Relaxed structures: P4/mbm Mo3B2(110) on Fd-3m C(110)

2 cells of Mo3B2(110) on 6 of C(110), with [001] along [1-1-1]; the film is strained by +2.6% and −1.9% in the plane and −0.3% along its normal. The learned potential PET-MAD placed the film on the substrate, for up to three pairs of terminations. DFT then relaxed up to 6 Å on each side of the interface, with the rest of the substrate held and the rest of the film rigid, and the same atoms of each slab alone.

The interface (24 B, 132 C, 12 H and 36 Mo atoms), relaxed in r2SCAN+rVV10:
204
Lattice="5.0329 3.5588 0 -5.0329 7.1176 0 0 0 40.32" pbc="T T F"
H -0.001 1.197 7.101
H -1.259 3.25 7.101
H 1.258 3.25 7.101
H 3.774 3.25 7.101
H -2.518 4.755 7.101
H -0.001 4.755 7.101
H 2.515 4.755 7.101
H -3.775 6.809 7.101
H -1.259 6.809 7.101
H 1.258 6.809 7.101
H -2.518 8.314 7.101
H -0.001 8.314 7.101
C 0 1.797 8.012
C 2.516 1.797 8.012
C -1.258 2.65 8.012
C 1.258 2.65 8.012
C -2.517 5.356 8.012
C 0 5.356 8.012
C 2.516 5.356 8.012
C -3.775 6.209 8.012
C -1.258 6.209 8.012
C 1.258 6.209 8.012
C 0 8.915 8.012
C -1.258 9.768 8.012
C 0 0.886 9.241
C -1.259 3.561 9.241
C 1.258 3.561 9.241
C 3.774 3.561 9.241
C -2.517 4.444 9.241
C 0 4.444 9.241
C 2.516 4.444 9.241
C -3.775 7.12 9.241
C -1.259 7.12 9.241
C 1.258 7.12 9.241
C -2.517 8.003 9.241
C 0 8.003 9.241
C 0 1.778 10.497
C -1.259 2.669 10.496
C 1.258 2.669 10.496
C 3.774 2.669 10.496
C -2.516 5.337 10.497
C 0 5.337 10.497
C 2.517 5.337 10.497
C -3.775 6.227 10.496
C -1.259 6.228 10.496
C 1.258 6.228 10.496
C -2.516 8.896 10.497
C 0 8.896 10.497
C 0 0.89 11.751
C -1.258 3.559 11.751
C 1.258 3.559 11.751
C 3.775 3.559 11.751
C -2.517 4.449 11.751
C 0 4.449 11.751
C 2.517 4.448 11.751
C -3.775 7.118 11.751
C -1.258 7.118 11.751
C 1.258 7.118 11.751
C -2.517 8.007 11.751
C 0 8.007 11.751
C 0 1.779 13.009
C 2.516 1.779 13.009
C -1.258 2.669 13.009
C 1.258 2.669 13.009
C 3.775 2.669 13.009
C -2.517 5.338 13.009
C 0 5.338 13.009
C 2.517 5.338 13.009
C -3.775 6.228 13.009
C -1.258 6.228 13.009
C 1.258 6.228 13.009
C 0 8.897 13.009
C 0 0.89 14.268
C -1.258 3.559 14.268
C 1.258 3.559 14.268
C 3.775 3.559 14.268
C -2.517 4.449 14.268
C 0 4.449 14.268
C 2.517 4.448 14.268
C -3.775 7.118 14.268
C -1.258 7.118 14.268
C 1.258 7.118 14.268
C -2.517 8.007 14.268
C 0 8.007 14.268
C 0 1.779 15.526
C 2.516 1.779 15.526
C -1.258 2.669 15.526
C 1.258 2.669 15.526
C 3.775 2.669 15.526
C -2.517 5.338 15.526
C 0 5.338 15.526
C 2.517 5.338 15.526
C -3.775 6.228 15.526
C -1.258 6.228 15.526
C 1.258 6.228 15.526
C 0 8.897 15.526
C 0 0.89 16.784
C -1.258 3.559 16.784
C 1.258 3.559 16.784
C 3.775 3.559 16.784
C -2.517 4.449 16.784
C 0 4.449 16.784
C 2.517 4.448 16.784
C -3.775 7.118 16.784
C -1.258 7.118 16.784
C 1.258 7.118 16.784
C -2.517 8.007 16.784
C 0 8.007 16.784
C -0.001 1.784 18.035
C 2.518 1.786 18.04
C -1.259 2.673 18.021
C 1.262 2.678 18.044
C 0.005 5.348 18.044
C 2.521 5.343 18.046
C -3.775 6.224 18.026
C -1.259 6.225 18.049
C 0.003 8.891 18.045
C -1.258 9.785 18.048
C -2.524 5.333 18.052
C 1.26 6.226 18.064
C -1.244 3.565 19.25
C 0 0.868 19.291
C 1.263 3.596 19.322
C 3.779 3.567 19.3
C -2.519 4.416 19.34
C -0.01 4.45 19.283
C 2.537 4.457 19.326
C -3.782 7.131 19.263
C -1.265 7.135 19.317
C -2.526 8.003 19.299
C -0.002 7.984 19.331
C 1.258 7.102 19.358
C -3.793 6.209 20.417
C 0.024 1.792 20.468
C 2.5 1.824 20.506
C 1.239 2.623 20.467
C -1.154 2.727 20.488
C -2.541 5.404 20.518
C 2.622 5.373 20.547
C -1.298 6.207 20.513
C -0.005 8.925 20.529
C 3.763 2.674 20.562
C -0.078 5.292 20.577
C 1.221 6.159 20.658
B -0.608 3.755 21.649
B 2.175 5.568 22.028
Mo -1.485 8.229 22.318
Mo -3.909 6.404 22.424
Mo 1.118 2.03 22.483
Mo 3.528 3.829 22.527
Mo -1.42 5.591 22.6
Mo 0.982 7.323 22.657
Mo -1.474 2.929 23.616
Mo 1.019 4.615 23.619
B -2.735 7.371 24.035
B -0.222 9.139 23.996
Mo 0.155 0.588 24.841
Mo 2.68 2.388 24.86
B 0.379 2.898 24.931
B -0.833 4.655 24.939
B 2.874 4.743 24.93
Mo -3.096 5.209 24.924
B 1.7 6.38 24.924
Mo -0.589 6.998 24.892
B -2.742 7.367 25.845
B -0.221 9.141 25.849
Mo -1.481 2.891 26.378
Mo 1.034 4.666 26.375
Mo 1.04 1.995 27.035
Mo 3.554 3.784 27.018
Mo -1.488 5.578 27.044
Mo 1.032 7.347 27.034
Mo -3.997 6.455 27.686
Mo -1.481 8.235 27.686
B -0.223 3.785 28.184
B 2.294 5.564 28.184
Mo -0.621 1.681 29.112
Mo 1.896 3.46 29.112
Mo -2.343 4.116 29.112
Mo 0.173 5.896 29.112
B -2.17 6.539 29.142
B -3.31 8.149 29.142
B 0.346 8.318 29.142
B -0.793 9.929 29.142
B -0.222 3.785 30.094
B 2.294 5.565 30.094
Mo -3.999 6.456 30.596
Mo -1.482 8.235 30.596
Mo 1.051 1.982 31.266
Mo 3.568 3.761 31.266
Mo -1.5 5.587 31.263
Mo 1.017 7.366 31.263
Mo -1.481 2.897 31.932
Mo 1.035 4.676 31.932
B -2.74 7.343 32.502
B -0.224 9.122 32.502
Mo 0.085 0.676 33.215
Mo 2.601 2.456 33.215
Mo -3.053 5.117 33.21
Mo -0.536 6.896 33.21
B 0.341 2.986 33.273
B -0.791 4.585 33.269
B 2.857 4.765 33.273
B 1.726 6.364 33.269

The strained slab of P4/mbm Mo3B2(110) alone (24 B and 36 Mo atoms), relaxed in r2SCAN+rVV10:
60
Lattice="5.0329 3.5588 0 -5.0329 7.1176 0 0 0 25.6" pbc="T T F"
B -0.238 3.748 7.124
B 2.278 5.527 7.124
Mo -4.013 6.417 7.556
Mo -1.496 8.196 7.556
Mo 0.993 2.007 7.848
Mo 3.509 3.786 7.848
Mo -1.469 5.489 7.848
Mo 1.047 7.268 7.848
Mo -1.497 2.858 8.696
Mo 1.02 4.638 8.696
B -2.755 7.307 9.149
B -0.238 9.086 9.149
Mo 0.135 0.551 10.044
Mo 2.652 2.33 10.044
Mo -3.128 5.166 10.045
Mo -0.612 6.946 10.045
B 0.353 2.912 10.086
B -0.83 4.584 10.086
B 2.869 4.692 10.086
B 1.687 6.363 10.086
B -2.755 7.307 10.999
B -0.238 9.087 10.999
Mo -1.497 2.859 11.521
Mo 1.02 4.638 11.521
Mo 1.025 1.962 12.197
Mo 3.541 3.742 12.197
Mo -1.501 5.534 12.197
Mo 1.015 7.313 12.197
Mo -4.013 6.418 12.842
Mo -1.496 8.197 12.842
B -0.239 3.747 13.34
B 2.278 5.527 13.34
Mo -0.636 1.643 14.268
Mo 1.88 3.422 14.268
Mo -2.359 4.079 14.269
Mo 0.158 5.858 14.269
B -2.186 6.501 14.298
B -3.325 8.112 14.299
B 0.331 8.281 14.298
B -0.809 9.891 14.299
B -0.238 3.748 15.251
B 2.279 5.527 15.251
Mo -4.014 6.418 15.753
Mo -1.498 8.198 15.753
Mo 1.035 1.944 16.422
Mo 3.552 3.724 16.422
Mo -1.516 5.55 16.419
Mo 1.001 7.329 16.419
Mo -1.497 2.859 17.088
Mo 1.02 4.639 17.088
B -2.756 7.305 17.659
B -0.239 9.085 17.659
Mo 0.069 0.639 18.372
Mo 2.586 2.418 18.372
B 0.325 2.948 18.429
B -0.806 4.547 18.425
B 2.842 4.728 18.429
Mo -3.068 5.079 18.366
B 1.71 6.327 18.425
Mo -0.552 6.859 18.366

The interface (24 B, 132 C, 12 H and 36 Mo atoms), relaxed in r2SCAN+rVV10:
204
Lattice="5.0329 3.5588 0 -5.0329 7.1176 0 0 0 40.32" pbc="T T F"
H -0.001 1.197 6.83
H -1.259 3.25 6.83
H 1.258 3.25 6.83
H 3.774 3.25 6.83
H -2.518 4.755 6.83
H -0.001 4.755 6.83
H 2.515 4.755 6.83
H -3.775 6.809 6.83
H -1.259 6.809 6.83
H 1.258 6.809 6.83
H -2.518 8.314 6.83
H -0.001 8.314 6.83
C 0 1.797 7.741
C 2.516 1.797 7.741
C -1.258 2.65 7.741
C 1.258 2.65 7.741
C -2.517 5.356 7.741
C 0 5.356 7.741
C 2.516 5.356 7.741
C -3.775 6.209 7.741
C -1.258 6.209 7.741
C 1.258 6.209 7.741
C 0 8.915 7.741
C -1.258 9.768 7.741
C 0 0.886 8.97
C -1.259 3.561 8.969
C 1.258 3.561 8.969
C 3.774 3.561 8.969
C -2.517 4.444 8.97
C 0 4.444 8.97
C 2.516 4.444 8.97
C -3.775 7.12 8.969
C -1.259 7.12 8.969
C 1.258 7.12 8.969
C -2.517 8.003 8.97
C 0 8.003 8.97
C 0 1.778 10.226
C -1.259 2.669 10.225
C 1.258 2.669 10.225
C 3.774 2.669 10.225
C -2.516 5.337 10.226
C 0 5.337 10.226
C 2.517 5.337 10.226
C -3.775 6.227 10.225
C -1.259 6.228 10.225
C 1.258 6.228 10.225
C -2.516 8.896 10.226
C 0 8.896 10.226
C 0 0.89 11.48
C -1.258 3.559 11.48
C 1.258 3.559 11.48
C 3.775 3.559 11.48
C -2.517 4.449 11.48
C 0 4.449 11.48
C 2.517 4.448 11.48
C -3.775 7.118 11.48
C -1.258 7.118 11.48
C 1.258 7.118 11.48
C -2.517 8.007 11.48
C 0 8.007 11.48
C 0 1.779 12.738
C 2.516 1.779 12.738
C -1.258 2.669 12.738
C 1.258 2.669 12.738
C 3.775 2.669 12.738
C -2.517 5.338 12.738
C 0 5.338 12.738
C 2.517 5.338 12.738
C -3.775 6.228 12.738
C -1.258 6.228 12.738
C 1.258 6.228 12.738
C 0 8.897 12.738
C 0 0.89 13.996
C -1.258 3.559 13.996
C 1.258 3.559 13.996
C 3.775 3.559 13.996
C -2.517 4.449 13.996
C 0 4.449 13.996
C 2.517 4.448 13.996
C -3.775 7.118 13.996
C -1.258 7.118 13.996
C 1.258 7.118 13.996
C -2.517 8.007 13.996
C 0 8.007 13.996
C 0 1.779 15.254
C 2.516 1.779 15.254
C -1.258 2.669 15.254
C 1.258 2.669 15.254
C 3.775 2.669 15.254
C -2.517 5.338 15.254
C 0 5.338 15.254
C 2.517 5.338 15.254
C -3.775 6.228 15.254
C -1.258 6.228 15.254
C 1.258 6.228 15.254
C 0 8.897 15.254
C 0 0.89 16.513
C -1.258 3.559 16.513
C 1.258 3.559 16.513
C 3.775 3.559 16.513
C -2.517 4.449 16.513
C 0 4.449 16.513
C 2.517 4.448 16.513
C -3.775 7.118 16.513
C -1.258 7.118 16.513
C 1.258 7.118 16.513
C -2.517 8.007 16.513
C 0 8.007 16.513
C -0.004 8.903 17.746
C -0.002 1.785 17.784
C 2.518 1.783 17.766
C -1.258 2.666 17.785
C 1.262 2.668 17.789
C 3.768 2.678 17.775
C -2.515 5.34 17.76
C 0.007 5.326 17.769
C 2.515 5.34 17.799
C -3.778 6.231 17.757
C -1.254 6.217 17.761
C 1.26 6.22 17.772
C -0.011 0.898 19.044
C -2.517 4.43 19.008
C 0.008 4.423 19.048
C -3.777 7.137 19.008
C -1.251 7.121 19.009
C 1.252 7.138 19.014
C -2.51 7.983 19.01
C 0 7.995 18.975
C -1.254 3.56 19.054
C 1.265 3.561 19.106
C 3.766 3.593 19.066
C 2.509 4.443 19.11
C -0.005 8.926 20.127
C 2.528 1.79 20.181
C -2.51 5.327 20.221
C 0.021 5.368 20.2
C -3.806 6.218 20.205
C -1.247 6.18 20.203
C -1.242 9.734 20.246
C -0.013 1.772 20.347
C 1.27 2.578 20.298
C -1.275 2.671 20.323
C 2.506 5.443 20.349
C 1.246 6.251 20.251
Mo -2.502 6.529 21.987
Mo 0.108 8.197 22.034
Mo 0.096 0.282 22.068
Mo -2.333 3.782 22.056
Mo 2.559 2.093 22.221
Mo -0.017 5.642 22.222
Mo 0.066 2.909 22.903
Mo 2.584 4.706 22.956
B -3.733 5.555 23.602
B -1.183 7.382 23.615
B -0.633 1.231 24.309
B -1.75 2.824 24.337
B 0.761 4.603 24.335
B 1.879 3.018 24.368
Mo -1.581 5.216 24.431
Mo -3.357 7.74 24.425
Mo -0.818 9.515 24.446
Mo 0.999 6.975 24.482
B -3.714 5.594 25.391
B -1.197 7.364 25.398
Mo 0.059 2.913 25.813
Mo 2.589 4.694 25.854
Mo 0.052 0.265 26.539
Mo 2.565 2.035 26.538
Mo -2.44 3.788 26.541
Mo 0.072 5.56 26.531
Mo -2.452 6.474 27.185
Mo 0.064 8.254 27.185
B -1.194 2.025 27.684
B 1.322 3.804 27.684
Mo 0.924 1.702 28.642
Mo 3.441 3.482 28.642
Mo -0.797 4.129 28.643
B -3.137 4.772 28.642
Mo 1.719 5.909 28.643
B -4.286 6.395 28.643
B -0.621 6.552 28.642
B -1.769 8.175 28.643
B -1.194 2.025 29.595
B 1.323 3.804 29.595
Mo -2.453 6.474 30.115
Mo 0.063 8.254 30.115
Mo -2.454 3.801 30.749
Mo 0.063 5.58 30.749
Mo 0.063 0.246 30.752
Mo 2.579 2.026 30.752
Mo 0.063 2.914 31.448
Mo 2.58 4.693 31.448
B -3.713 5.582 31.837
B -1.196 7.361 31.837
B -0.645 1.246 32.784
B -1.749 2.803 32.777
B 1.871 3.025 32.784
B 0.768 4.582 32.777
Mo -1.588 5.247 32.836
Mo 0.929 7.027 32.836
Mo -3.325 7.702 32.838
Mo -0.808 9.482 32.838
B -3.712 5.582 33.553
B -1.196 7.362 33.553

The strained slab of P4/mbm Mo3B2(110) alone (24 B and 36 Mo atoms), relaxed in r2SCAN+rVV10:
60
Lattice="5.0329 3.5588 0 -5.0329 7.1176 0 0 0 25.6" pbc="T T F"
Mo -2.519 6.463 6.98
Mo -0.003 8.243 6.98
Mo 0.026 0.196 7.351
Mo 2.542 1.975 7.351
Mo -2.548 3.835 7.351
Mo -0.031 5.614 7.351
Mo -0.003 2.905 8.106
Mo 2.514 4.684 8.106
B -3.778 5.574 8.597
B -1.261 7.353 8.597
B -0.694 1.213 9.464
B -1.828 2.817 9.464
B 1.822 2.992 9.464
B 0.688 4.596 9.464
Mo -1.631 5.206 9.479
Mo 0.886 6.986 9.479
Mo -3.408 7.721 9.479
Mo -0.892 9.5 9.479
B -3.778 5.574 10.443
B -1.261 7.353 10.443
Mo -0.003 2.905 10.957
Mo 2.513 4.684 10.957
Mo -0.006 0.241 11.607
Mo 2.51 2.021 11.607
Mo -2.516 3.788 11.607
Mo 0.001 5.568 11.607
Mo -2.519 6.464 12.259
Mo -0.003 8.244 12.259
B -1.261 2.015 12.758
B 1.255 3.794 12.758
Mo 0.858 1.692 13.716
Mo 3.374 3.471 13.716
Mo -0.864 4.119 13.716
B -3.204 4.762 13.716
Mo 1.652 5.898 13.716
B -4.353 6.385 13.717
B -0.687 6.541 13.716
B -1.836 8.164 13.717
B -1.26 2.014 14.669
B 1.256 3.794 14.669
Mo -2.52 6.464 15.189
Mo -0.004 8.243 15.189
Mo -0.004 0.236 15.825
Mo 2.512 2.015 15.825
Mo -2.52 3.79 15.823
Mo -0.004 5.57 15.823
Mo -0.003 2.903 16.522
Mo 2.513 4.683 16.522
B -3.779 5.572 16.91
B -1.263 7.351 16.91
B -0.712 1.236 17.858
B -1.816 2.792 17.851
B 1.804 3.015 17.858
B 0.701 4.572 17.851
Mo -1.654 5.237 17.91
Mo 0.862 7.016 17.91
Mo -3.392 7.692 17.912
Mo -0.875 9.471 17.912
B -3.779 5.572 18.627
B -1.263 7.351 18.627

The interface (24 B, 132 C, 12 H and 36 Mo atoms), relaxed in r2SCAN+rVV10:
204
Lattice="5.0329 3.5588 0 -5.0329 7.1176 0 0 0 40.32" pbc="T T F"
H -0.001 1.197 7.021
H -1.259 3.25 7.021
H 1.258 3.25 7.021
H 3.774 3.25 7.021
H -2.518 4.755 7.021
H -0.001 4.755 7.021
H 2.515 4.755 7.021
H -3.775 6.809 7.021
H -1.259 6.809 7.021
H 1.258 6.809 7.021
H -2.518 8.314 7.021
H -0.001 8.314 7.021
C 0 1.797 7.932
C 2.516 1.797 7.932
C -1.258 2.65 7.932
C 1.258 2.65 7.932
C -2.517 5.356 7.932
C 0 5.356 7.932
C 2.516 5.356 7.932
C -3.775 6.209 7.932
C -1.258 6.209 7.932
C 1.258 6.209 7.932
C 0 8.915 7.932
C -1.258 9.768 7.932
C 0 0.886 9.161
C -1.259 3.561 9.16
C 1.258 3.561 9.16
C 3.774 3.561 9.16
C -2.517 4.444 9.161
C 0 4.444 9.161
C 2.516 4.444 9.161
C -3.775 7.12 9.16
C -1.259 7.12 9.16
C 1.258 7.12 9.16
C -2.517 8.003 9.161
C 0 8.003 9.161
C 0 1.778 10.416
C -1.259 2.669 10.416
C 1.258 2.669 10.416
C 3.774 2.669 10.416
C -2.516 5.337 10.416
C 0 5.337 10.416
C 2.517 5.337 10.416
C -3.775 6.227 10.416
C -1.259 6.228 10.416
C 1.258 6.228 10.416
C -2.516 8.896 10.416
C 0 8.896 10.416
C 0 0.89 11.671
C -1.258 3.559 11.671
C 1.258 3.559 11.671
C 3.775 3.559 11.671
C -2.517 4.449 11.671
C 0 4.449 11.671
C 2.517 4.448 11.671
C -3.775 7.118 11.671
C -1.258 7.118 11.671
C 1.258 7.118 11.671
C -2.517 8.007 11.671
C 0 8.007 11.671
C 0 1.779 12.929
C 2.516 1.779 12.929
C -1.258 2.669 12.929
C 1.258 2.669 12.929
C 3.775 2.669 12.929
C -2.517 5.338 12.929
C 0 5.338 12.929
C 2.517 5.338 12.929
C -3.775 6.228 12.929
C -1.258 6.228 12.929
C 1.258 6.228 12.929
C 0 8.897 12.929
C 0 0.89 14.187
C -1.258 3.559 14.187
C 1.258 3.559 14.187
C 3.775 3.559 14.187
C -2.517 4.449 14.187
C 0 4.449 14.187
C 2.517 4.448 14.187
C -3.775 7.118 14.187
C -1.258 7.118 14.187
C 1.258 7.118 14.187
C -2.517 8.007 14.187
C 0 8.007 14.187
C 0 1.779 15.445
C 2.516 1.779 15.445
C -1.258 2.669 15.445
C 1.258 2.669 15.445
C 3.775 2.669 15.445
C -2.517 5.338 15.445
C 0 5.338 15.445
C 2.517 5.338 15.445
C -3.775 6.228 15.445
C -1.258 6.228 15.445
C 1.258 6.228 15.445
C 0 8.897 15.445
C 0 0.89 16.704
C -1.258 3.559 16.704
C 1.258 3.559 16.704
C 3.775 3.559 16.704
C -2.517 4.449 16.704
C 0 4.449 16.704
C 2.517 4.448 16.704
C -3.775 7.118 16.704
C -1.258 7.118 16.704
C 1.258 7.118 16.704
C -2.517 8.007 16.704
C 0 8.007 16.704
C -3.773 6.227 17.939
C 0.003 8.903 17.945
C -0.004 1.785 17.97
C 2.516 1.792 17.951
C -1.255 2.667 17.981
C 1.252 2.673 17.986
C 3.772 2.679 17.958
C -2.507 5.334 17.954
C 0.007 5.324 17.986
C 2.512 5.346 17.958
C -1.245 6.216 17.953
C 1.261 6.223 17.967
C -0.006 0.897 19.23
C 3.77 3.562 19.24
C -2.503 4.442 19.231
C -1.251 7.13 19.164
C 1.266 7.128 19.21
C -3.782 7.155 19.165
C -2.512 7.999 19.168
C 0.015 7.983 19.188
C 1.256 3.546 19.289
C -1.26 3.566 19.26
C -0.008 4.43 19.309
C 2.502 4.412 19.266
C 2.483 5.445 20.315
C -3.758 6.237 20.325
C -2.505 5.419 20.371
C -1.299 6.301 20.438
C -2.448 8.803 20.445
C 0.021 8.924 20.362
C -1.254 9.719 20.406
C 0 1.76 20.494
C -1.308 2.606 20.542
C 1.248 6.232 20.476
C 1.274 2.604 20.587
C -0.003 5.386 20.571
B -1.733 7.5 21.584
B 0.806 9.334 21.769
B -1.746 3.025 22.091
B 1.336 3.31 22.133
Mo 1.079 0.778 22.224
B 0.232 4.725 22.196
Mo 0.578 7.235 22.346
Mo -2.13 5.348 22.509
Mo -1.253 9.743 22.538
B 4.017 4.923 22.566
B -1.623 7.534 23.33
B 0.857 9.348 23.464
Mo 2.118 4.909 23.68
Mo -0.353 3.107 23.853
Mo 2.11 2.206 24.436
Mo -0.35 5.764 24.43
Mo 2.132 7.501 24.465
Mo 4.668 3.989 24.553
Mo -2.869 6.654 25.188
Mo -0.388 8.406 25.197
B 0.903 3.994 25.635
B 3.397 5.759 25.638
Mo 0.505 1.866 26.625
Mo 2.997 3.655 26.599
Mo -1.228 4.303 26.6
Mo 1.278 6.089 26.611
B -1.057 6.717 26.617
B -2.206 8.352 26.606
B 1.457 8.507 26.601
B 0.325 10.11 26.617
B 0.888 3.978 27.575
B 3.405 5.757 27.575
Mo -2.887 6.647 28.073
Mo -0.371 8.426 28.073
Mo 2.142 2.204 28.72
Mo 4.658 3.983 28.72
Mo -0.366 5.75 28.72
Mo 2.151 7.529 28.72
Mo -0.371 3.088 29.367
Mo 2.146 4.868 29.367
B -1.63 7.536 29.891
B 0.887 9.315 29.891
B 1.453 3.177 30.848
B 0.32 4.777 30.849
B 3.97 4.956 30.848
B 2.836 6.557 30.849
Mo -1.994 5.384 30.854
Mo 0.522 7.163 30.854
Mo -3.783 7.912 30.855
Mo -1.266 9.691 30.855
B -1.63 7.535 31.754
B 0.887 9.314 31.754
Mo -0.37 3.087 32.211
Mo 2.146 4.866 32.211
Mo 2.157 2.182 32.953
Mo 4.673 3.961 32.953
Mo -0.38 5.772 32.954
Mo 2.136 7.551 32.954
Mo -2.888 6.648 33.359
Mo -0.371 8.427 33.359

The strained slab of P4/mbm Mo3B2(110) alone (24 B and 36 Mo atoms), relaxed in r2SCAN+rVV10:
60
Lattice="5.0329 3.5588 0 -5.0329 7.1176 0 0 0 25.6" pbc="T T F"
B -3.914 5.566 6.951
B -1.397 7.346 6.951
Mo -1.79 5.232 7.642
Mo 0.726 7.011 7.642
Mo -3.521 7.68 7.642
Mo -1.005 9.46 7.642
B -0.859 1.246 7.702
B -1.936 2.769 7.702
B 1.658 3.026 7.702
B 0.581 4.549 7.702
B -3.914 5.566 8.673
B -1.397 7.346 8.673
Mo -0.139 2.897 9.112
Mo 2.377 4.677 9.112
Mo -0.146 0.239 9.742
Mo 2.37 2.018 9.742
Mo -2.648 3.777 9.742
Mo -0.131 5.556 9.742
Mo -2.655 6.456 10.394
Mo -0.139 8.235 10.394
B -1.397 2.007 10.925
B 1.119 3.787 10.925
Mo 0.733 1.665 11.881
Mo 3.249 3.444 11.881
Mo -1.01 4.129 11.881
B -3.351 4.771 11.872
Mo 1.507 5.908 11.881
B -4.476 6.361 11.871
B -0.835 6.551 11.872
B -1.959 8.141 11.871
B -1.396 2.008 12.841
B 1.12 3.787 12.841
Mo -2.656 6.456 13.34
Mo -0.139 8.236 13.34
Mo -0.143 0.234 13.987
Mo 2.373 2.013 13.987
Mo -2.651 3.779 13.987
Mo -0.134 5.559 13.987
Mo -0.139 2.898 14.634
Mo 2.377 4.677 14.634
B -3.915 5.566 15.158
B -1.398 7.345 15.158
B -0.832 1.207 16.115
B -1.965 2.807 16.115
B 1.685 2.986 16.115
B 0.552 4.587 16.115
Mo -1.762 5.193 16.12
Mo 0.754 6.973 16.12
Mo -3.551 7.721 16.122
Mo -1.035 9.501 16.122
B -3.915 5.565 17.021
B -1.398 7.344 17.021
Mo -0.139 2.896 17.478
Mo 2.377 4.675 17.478
Mo -0.128 0.212 18.22
Mo 2.389 1.991 18.22
Mo -2.665 3.802 18.221
Mo -0.148 5.581 18.221
Mo -2.656 6.457 18.626
Mo -0.14 8.236 18.626
